Relaxed structures from a DFT study of a Si dangling bond (backed by three Si) near the interface of HfO2/SiO2 on Si(001)

They can include metastable forms and reference structures, such as a clean host or a free molecule. Learned potentials proposed many of the starting structures, and made any amorphous part.

A periodic cell (H7Hf66O260Si244, charge +1), relaxed in HSE06:
577
Lattice="10.8885 10.8885 0 -10.8885 10.8885 0 1.0762 -0.3654 37.9438" pbc="T T T"
O -2.568 8.115 0.217
O -8.034 13.616 0.166
O 2.855 13.617 0.165
O -2.568 19.005 0.22
Si -1.423 9.265 0.26
Si -6.856 14.738 0.287
Si 4.034 14.738 0.286
Si -1.423 20.155 0.261
Si 1.595 1.729 0.42
Si 2.007 7.053 0.368
Si -6.783 9.392 0.424
Si 4.105 9.392 0.425
Si 1.596 12.617 0.419
Si 2.007 17.942 0.368
Si -3.685 6.973 0.494
Si -3.686 17.863 0.496
Si -1.709 3.575 0.616
Si -3.38 12.685 0.576
Si 7.509 12.686 0.574
Si -1.709 14.463 0.617
Si 0.245 8.147 1.541
Si 0.246 19.036 1.541
Si -8.06 10.944 1.62
Si 2.829 10.944 1.62
Si 3.026 5.462 1.714
Si -5.254 8.194 1.743
Si 5.633 8.197 1.746
Si -2.404 10.904 1.711
Si 8.484 10.906 1.712
Si -5.215 13.669 1.658
Si 5.674 13.67 1.658
Si 3.028 16.35 1.713
Si -2.579 5.386 1.798
Si -2.579 16.275 1.799
Si 0.101 2.763 1.854
Si 0.102 13.651 1.854
Si -1.102 6.795 2.988
Si -9.362 9.535 2.992
Si 1.526 9.534 2.991
Si -3.855 9.572 3.04
Si 7.033 9.577 3.042
Si -6.618 12.268 2.974
Si 4.272 12.269 2.973
Si -1.101 17.685 2.989
Si 1.558 4.161 3.062
Si -6.548 6.802 3.119
Si 4.339 6.803 3.121
Si 1.561 15.049 3.061
Si -1.107 1.295 3.188
Si -3.965 4.11 3.153
Si -1.106 12.181 3.187
Si -3.966 14.998 3.153
Si -2.542 2.711 4.429
Si 0.21 5.491 4.433
Si -7.979 8.191 4.376
Si -2.484 8.166 4.36
Si 2.908 8.192 4.378
Si -5.259 10.917 4.375
Si 5.629 10.923 4.378
Si -7.963 13.63 4.369
Si -2.541 13.597 4.427
Si 2.929 13.63 4.369
Si 0.213 16.379 4.431
Si -2.486 19.055 4.359
Si -5.248 5.469 4.528
Si 5.639 5.469 4.528
Si -10.634 10.837 4.487
Si 0.256 10.836 4.487
Si -6.606 9.545 5.748
Si 4.284 9.546 5.745
Si -1.16 4.095 5.763
Si 4.246 4.084 5.792
Si -3.833 6.838 5.792
Si 1.562 6.848 5.772
Si 7.055 6.838 5.79
Si -1.154 9.497 5.784
Si -9.287 12.263 5.775
Si -3.91 12.254 5.768
Si 1.607 12.26 5.774
Si 6.978 12.262 5.775
Si -1.157 14.981 5.758
Si 4.25 14.972 5.793
Si 1.566 17.736 5.769
Si -1.158 20.389 5.783
Si 0.208 2.731 7.118
Si 2.905 5.475 7.123
Si -5.231 8.193 7.122
Si 5.658 8.194 7.12
Si -7.942 10.907 7.144
Si -2.527 10.889 7.097
Si 2.954 10.908 7.144
Si 8.357 10.889 7.1
Si -5.255 13.62 7.124
Si 0.214 13.617 7.113
Si 5.634 13.631 7.139
Si -2.499 16.338 7.145
Si 2.906 16.36 7.122
Si 0.198 19.047 7.149
Si -2.5 5.453 7.154
Si 0.201 8.162 7.158
Si -1.182 1.369 8.458
Si -3.891 4.1 8.5
Si 1.552 4.119 8.475
Si -6.598 6.812 8.473
Si -1.152 6.807 8.53
Si 4.291 6.814 8.471
Si -9.329 9.534 8.476
Si 1.576 9.529 8.481
Si 7.021 9.549 8.484
Si -3.865 9.55 8.482
Si -1.169 12.25 8.454
Si -6.583 12.271 8.504
Si 4.313 12.267 8.51
Si -3.892 14.973 8.477
Si 1.558 15.002 8.473
Si -1.151 17.694 8.519
Si 2.947 2.789 9.819
Si 5.648 5.453 9.836
Si -7.956 8.173 9.829
Si 2.954 8.182 9.845
Si -5.198 10.918 9.845
Si 0.181 10.876 9.805
Si 11.04 10.867 9.806
Si -2.536 13.6 9.826
Si 8.341 13.6 9.846
Si 2.952 13.672 9.819
Si 0.205 5.445 9.877
Si -5.251 5.47 9.87
Si -2.526 8.194 9.869
Si 8.355 8.174 9.856
Si 5.691 10.912 9.856
Si 0.202 16.325 9.864
Si 1.527 1.4 11.042
Si 1.567 12.269 11.059
Si -1.218 4.098 11.185
Si 4.31 4.118 11.241
Si -3.9 6.85 11.231
Si 1.587 6.821 11.204
Si 6.982 6.817 11.203
Si -1.16 9.538 11.237
Si 4.356 9.534 11.186
Si 9.688 9.538 11.239
Si -6.567 9.55 11.151
Si -1.207 14.97 11.18
Si 1.574 17.703 11.195
Si 7.021 12.247 11.275
Si -3.86 12.252 11.253
Si 4.315 14.987 11.256
Si 0.155 2.663 12.423
Si -7.971 10.962 12.356
Si 2.97 10.974 12.388
Si 0.173 13.54 12.412
Si 0.189 19.045 12.543
Si -2.562 5.47 12.578
Si 2.972 5.522 12.593
Si 0.231 8.178 12.567
Si 5.68 8.18 12.621
Si -2.522 10.877 12.648
Si -5.193 13.646 12.61
Si 5.671 13.614 12.649
Si -2.557 16.348 12.552
Si 2.942 16.381 12.577
Si -5.283 8.228 12.651
Si 8.32 10.842 12.681
Si 1.544 4.033 13.682
Si -9.261 9.588 13.708
Si 1.676 9.606 13.733
Si 1.52 14.92 13.699
Si -6.615 12.23 13.841
Si -1.128 6.797 13.914
Si -1.088 12.215 13.918
Si 4.276 12.199 13.921
Si 9.778 12.2 13.906
Si -1.171 17.696 13.914
Si 4.254 6.925 14.04
Si -3.877 15.015 14.012
Si 7.013 14.997 14.019
Si 4.234 17.754 14.037
Si -3.755 9.482 14.139
Si 7.002 9.474 14.142
Si -5.849 10.232 14.755
Si 0.544 0.17 15.148
Si 2.606 2.504 15.06
Si 0.065 5.157 15.063
Si 2.62 13.403 15.06
Si 0.036 16.065 15.05
Si -2.16 2.951 15.181
Si -7.691 8.681 15.169
Si 3.283 8.778 15.211
Si 5.1 10.403 15.223
Si 0.568 11.066 15.156
Si -2.17 13.851 15.172
Si -5.032 5.746 15.312
Si 5.851 5.766 15.306
Si -2.604 7.788 15.472
Si 8.239 7.841 15.457
O 1.563 1.37 15.573
O -1.041 4.069 15.643
O 1.562 12.28 15.593
O -1.059 14.97 15.644
O -3.834 6.77 15.736
O 7.06 6.761 15.757
H 0.823 16.692 16.134
H 0.844 5.784 16.15
O 3.047 3.3 16.394
O 3.042 14.223 16.394
O 0.321 10.24 16.55
O -2.729 13.078 16.495
O 8.18 13.069 16.507
O 0.317 21.129 16.548
H 5.381 10.831 16.622
O 5.12 5.389 16.708
O -8.373 8.686 16.671
O 2.5 8.657 16.675
O 5.117 16.308 16.72
O -1.967 18.983 16.934
O -1.965 8.074 16.951
Si 1.298 9.367 17.53
Si 1.289 20.259 17.532
Si 2.585 3.376 17.95
Si 2.581 14.277 17.946
O -4.423 14.421 17.889
O 6.48 14.448 17.853
O -0.832 5.917 17.985
Si -3.03 13.603 17.999
Si 7.858 13.611 18.001
O -0.851 16.808 17.976
O 1.068 3.978 18.065
Si 5.315 4.64 18.118
O 1.065 14.884 18.066
Si 5.315 15.534 18.12
Si -1.078 7.501 18.204
O 0.352 8.249 18.21
Si -1.093 18.395 18.183
O 0.353 19.126 18.191
O -1.667 3.486 18.471
O -1.669 14.37 18.465
O 3.823 4.205 18.611
Si -0.384 4.494 18.646
O -8.221 12.782 18.556
O 2.659 12.795 18.553
O 3.827 15.096 18.614
Si -0.393 15.389 18.638
O -8.921 10.267 18.685
O 1.975 10.272 18.681
O -3.424 12.382 18.952
O 7.439 12.415 18.972
O -4.94 5.559 19.291
O 5.943 5.563 19.285
Si -8.824 11.654 19.528
Si 2.064 11.659 19.52
O -1.859 7.751 19.624
O -1.859 18.649 19.612
O 0.563 1.272 19.889
O 0.558 12.157 19.884
O -4.227 10.079 19.97
O 6.659 10.089 19.97
O -0.173 4.731 20.213
O -0.185 15.627 20.206
Si -3.359 11.436 20.25
Si 7.526 11.446 20.252
O -1.765 11.151 20.44
O 9.123 11.165 20.423
Si -4.508 5.195 20.813
Si -4.511 16.085 20.807
O -7.955 11.486 20.866
O 2.932 11.496 20.861
Si -0.506 1.041 21.054
O -3.068 4.539 21.086
Si -0.503 11.926 21.054
O -3.072 15.428 21.082
Si -1.688 7.997 21.225
Si -1.69 18.886 21.214
Hf -4.896 8.809 21.308
Hf 5.991 8.813 21.301
O -5.619 15.064 21.436
O 5.272 15.063 21.442
O -4.512 6.671 21.499
O 6.372 6.672 21.495
O -0.526 8.955 21.604
O -3.821 12.102 21.634
O 7.075 12.102 21.644
O -0.528 19.843 21.599
O 3.243 5.776 21.67
O 3.245 16.665 21.67
Hf -1.178 4.474 21.834
Hf -1.182 15.362 21.829
O -0.861 2.425 21.892
O -6.742 8.243 21.863
O 4.147 8.243 21.866
O -0.86 13.312 21.89
O -3.034 8.57 22.036
O 7.853 8.57 22.026
O -1.575 6.583 22.066
O -1.578 17.472 22.056
O 1.554 18.609 22.149
O 2.849 3.163 22.175
Si 3.88 4.387 22.2
O 1.555 7.72 22.152
O 2.848 14.054 22.175
Si 3.881 15.276 22.201
O 0.138 0.288 22.335
O 0.147 11.178 22.335
Si 3.015 7.207 22.37
Si 3.015 18.096 22.37
O -5.482 10.276 22.581
O 5.409 10.275 22.58
Hf -7.752 11.941 22.786
Hf 3.135 11.943 22.78
O 0.386 4.818 23.15
Hf 0.697 9.249 23.131
O 0.384 15.707 23.147
Hf 0.694 20.137 23.128
Hf -3.312 6.652 23.329
O -8.299 9.974 23.28
O 2.592 9.976 23.279
Hf -3.314 17.541 23.322
Hf -4.312 11.752 23.53
Hf 6.575 11.75 23.534
O -5.998 12.844 23.577
O 4.888 12.842 23.577
O 1.579 1.833 23.718
O 1.58 12.723 23.719
O -4.421 5.029 23.827
O -4.422 15.918 23.824
O 3.835 4.62 23.852
O -2.037 4.88 23.943
O 3.835 15.51 23.853
O -2.038 15.77 23.939
Hf -0.457 1.557 23.955
O 3.35 7.232 24.042
O -5.012 7.629 24.037
O 5.878 7.628 24.037
Hf -0.456 12.446 23.952
O -2.487 12.89 23.999
O 8.402 12.889 24.005
O 3.349 18.122 24.041
Hf -6.451 9.214 24.133
Hf 4.439 9.213 24.131
Hf 1.839 3.844 24.181
Hf 1.838 14.734 24.179
Hf -0.467 6.047 24.733
O 0.57 7.843 24.661
O -0.251 10.628 24.735
O 10.637 10.627 24.736
Hf -0.469 16.936 24.73
O 0.569 18.732 24.658
O -2.163 7.454 24.784
O -2.165 18.342 24.779
O -4.673 10.172 24.896
O 6.215 10.17 24.898
Hf 5.039 5.937 24.99
Hf -3.394 14.514 25.016
Hf 7.493 14.513 25.018
Hf 5.038 16.825 24.992
O -7.181 11.236 25.063
O 3.707 11.236 25.066
O 0.113 3.079 25.261
O 0.111 13.968 25.259
O 1.373 5.499 25.456
O -4.315 12.582 25.529
O 6.57 12.582 25.531
O 1.371 16.389 25.454
Hf -6.353 13.094 25.712
Hf 4.532 13.094 25.712
O 2.71 3.019 25.893
O 2.708 13.91 25.892
O -5.308 14.913 25.928
O 5.579 14.913 25.931
Hf 2.153 7.331 26.013
O -7.184 8.79 26.028
O 3.705 8.79 26.027
Hf 2.151 18.22 26.012
O -4.195 6.285 26.329
O 6.693 6.284 26.328
O 3.751 6.042 26.508
O -2.282 9.781 26.521
O 8.605 9.781 26.52
O 3.75 16.932 26.508
O -1.105 6.01 26.608
O -1.106 16.899 26.605
Hf -2.59 7.595 26.786
Hf 8.298 7.595 26.782
Hf -0.364 10.443 26.792
Hf 10.524 10.442 26.792
Hf -4.064 10.657 26.759
Hf 6.823 10.656 26.76
O 1.454 0.787 26.859
O -2.908 3.769 26.913
O 1.278 9.134 26.873
Hf -7.873 10.485 26.914
Hf 3.016 10.485 26.914
O 1.454 11.676 26.859
O -2.908 14.657 26.911
O 1.277 20.023 26.872
O -0.963 1.47 27.046
O -0.962 12.359 27.046
Hf 0.932 2.724 27.165
Hf 0.932 13.613 27.163
O -6.2 11.799 27.347
O 4.687 11.8 27.349
O -4.384 8.837 27.565
O 6.505 8.836 27.566
Hf -4.382 4.933 27.9
Hf -4.382 15.821 27.898
O -0.917 7.945 28.022
O -0.916 18.834 28.019
O 1.939 6.913 28.067
O 1.936 17.801 28.066
O -0.507 3.927 28.205
O -3.632 12.041 28.184
O 7.256 12.041 28.185
O -0.507 14.816 28.204
O 2.238 3.797 28.322
O 2.238 14.686 28.321
Hf -2.02 13.4 28.383
Hf 8.868 13.399 28.383
Hf 3.375 5.481 28.494
O -2.867 6.188 28.547
O -5.982 14.579 28.465
O 4.905 14.582 28.468
Hf 3.374 16.37 28.494
O -2.866 17.077 28.545
Hf -0.935 5.871 28.749
Hf -0.935 16.76 28.747
O -5.675 6.411 28.847
O 5.214 6.41 28.848
O -8.119 9.729 28.873
O 2.769 9.729 28.875
O -0.269 10.34 28.87
O 10.619 10.34 28.87
Hf 0.83 8.523 28.977
Hf 0.829 19.412 28.976
Hf -5.297 12.782 29.206
Hf 5.591 12.782 29.205
O 0.918 1.88 29.361
Hf -5.122 8.349 29.395
Hf 5.766 8.348 29.395
O 0.917 12.77 29.361
O -3.595 14.368 29.412
O 7.294 14.368 29.412
O 5.399 10.498 29.65
O -5.49 10.499 29.651
O -7.163 12.409 29.901
O 3.726 12.41 29.902
O 0.174 6.948 30.112
O 0.173 17.838 30.112
Hf 2.352 2.984 30.206
Hf 2.351 13.872 30.206
O -1.626 12.769 30.269
O 9.263 12.769 30.27
O 2.892 5.117 30.377
O -3.514 8.23 30.382
O 7.375 8.229 30.382
O 2.891 16.007 30.377
Hf -7.286 10.38 30.526
Hf 3.604 10.38 30.526
Hf 0 11.385 30.584
Hf 10.889 11.385 30.584
O -1.348 4.655 30.767
O -1.348 15.543 30.767
O -6.476 8.498 30.901
O 4.414 8.498 30.901
O 0.903 9.37 30.883
O 0.905 20.259 30.883
O -5.035 13.389 31.248
O 5.854 13.389 31.248
Hf -2.963 14.14 31.401
Hf 7.925 14.14 31.401
O 1.94 0.859 31.608
O 1.939 11.747 31.608
O 1.065 3.698 31.669
O 1.065 14.586 31.67
Si -3.173 8.421 31.946
Si 7.715 8.42 31.947
Si -0.304 4.505 31.978
Si -0.304 15.393 31.978
O 3.513 3.4 32.063
O -3.816 4.93 32.097
Hf 0.274 7.874 32.139
O 3.513 14.289 32.062
O -3.816 15.818 32.098
Hf 0.274 18.763 32.139
O -1.714 7.858 32.199
O -1.714 18.746 32.199
O 2.403 7.224 32.261
O -3.421 9.963 32.332
O 7.468 9.963 32.332
O -1.008 10.995 32.28
O 9.88 10.995 32.28
O 2.403 18.113 32.261
Hf 2.52 5.199 32.46
Si -6.061 13.493 32.515
Si 4.827 13.493 32.515
Hf 2.519 16.088 32.46
O 0.357 5.824 32.618
O -3.068 12.609 32.64
O 7.821 12.608 32.64
O 0.357 16.713 32.617
O -7.68 9.851 32.702
O 3.209 9.851 32.702
O -4.376 7.6 32.764
O 6.513 7.599 32.765
Si -2.474 11.148 32.932
Si 8.414 11.148 32.932
O -6.644 12.017 32.884
O 4.244 12.018 32.884
O 4.736 5.965 32.955
Hf -6.828 7.967 32.963
Hf 4.06 7.966 32.963
Si -8.151 11.372 32.996
Si 2.736 11.371 32.996
O 4.736 16.854 32.954
O -1.103 3.601 33.096
Si -4.505 5.951 33.103
Si 6.383 5.951 33.104
O -1.103 14.49 33.097
O 0.297 8.716 33.936
O -5.462 14.198 33.857
O 5.426 14.198 33.856
O 0.297 19.605 33.936
O 1.918 0.789 34.317
O 1.918 11.677 34.317
O 2.442 5.221 34.422
O 2.442 16.11 34.422
O -3.699 5.849 34.517
O -3.699 16.738 34.519
O -2.619 10.967 34.555
O 8.27 10.966 34.555
Si -0.897 3.443 34.751
O 3.421 7.635 34.821
Si -0.897 14.332 34.752
O 3.421 18.524 34.821
O 0.625 2.887 35.106
O 0.625 13.776 35.106
O 3.487 2.526 35.349
O -1.258 4.911 35.31
O -1.625 7.462 35.259
O -2.086 13.398 35.277
O 3.487 13.414 35.349
O 8.802 13.398 35.277
O -1.259 15.799 35.312
O -1.625 18.35 35.26
Si 2.449 6.472 35.439
Si -0.133 8.139 35.367
Si -5.778 13.677 35.382
Si 5.11 13.677 35.381
Si 2.45 17.361 35.439
Si -0.133 19.027 35.367
Si 1.956 1.951 35.456
Si -2.405 6.062 35.484
O -4.683 12.463 35.526
O 6.206 12.463 35.525
Si 1.956 12.839 35.456
Si -2.405 16.951 35.486
Si -3.071 12.138 35.567
Si 7.817 12.138 35.567
O 0.945 6.996 35.739
O 0.945 17.885 35.738
O -0.088 9.218 36.613
O -5.456 14.678 36.631
O 5.433 14.678 36.63
O -0.088 20.106 36.614
O 1.87 1.252 36.916
O 2.874 5.906 36.905
O 1.87 12.141 36.916
O 2.874 16.795 36.905
O -3.031 6.004 36.982
O -3.032 16.895 36.984
O -2.741 11.683 37.073
O 8.147 11.682 37.072
H -0.149 3.637 37.233
H -5.061 9.602 37.159
H 5.827 9.601 37.16
H -0.15 14.524 37.234
O -6.793 7.898 37.902
O 4.095 7.898 37.902
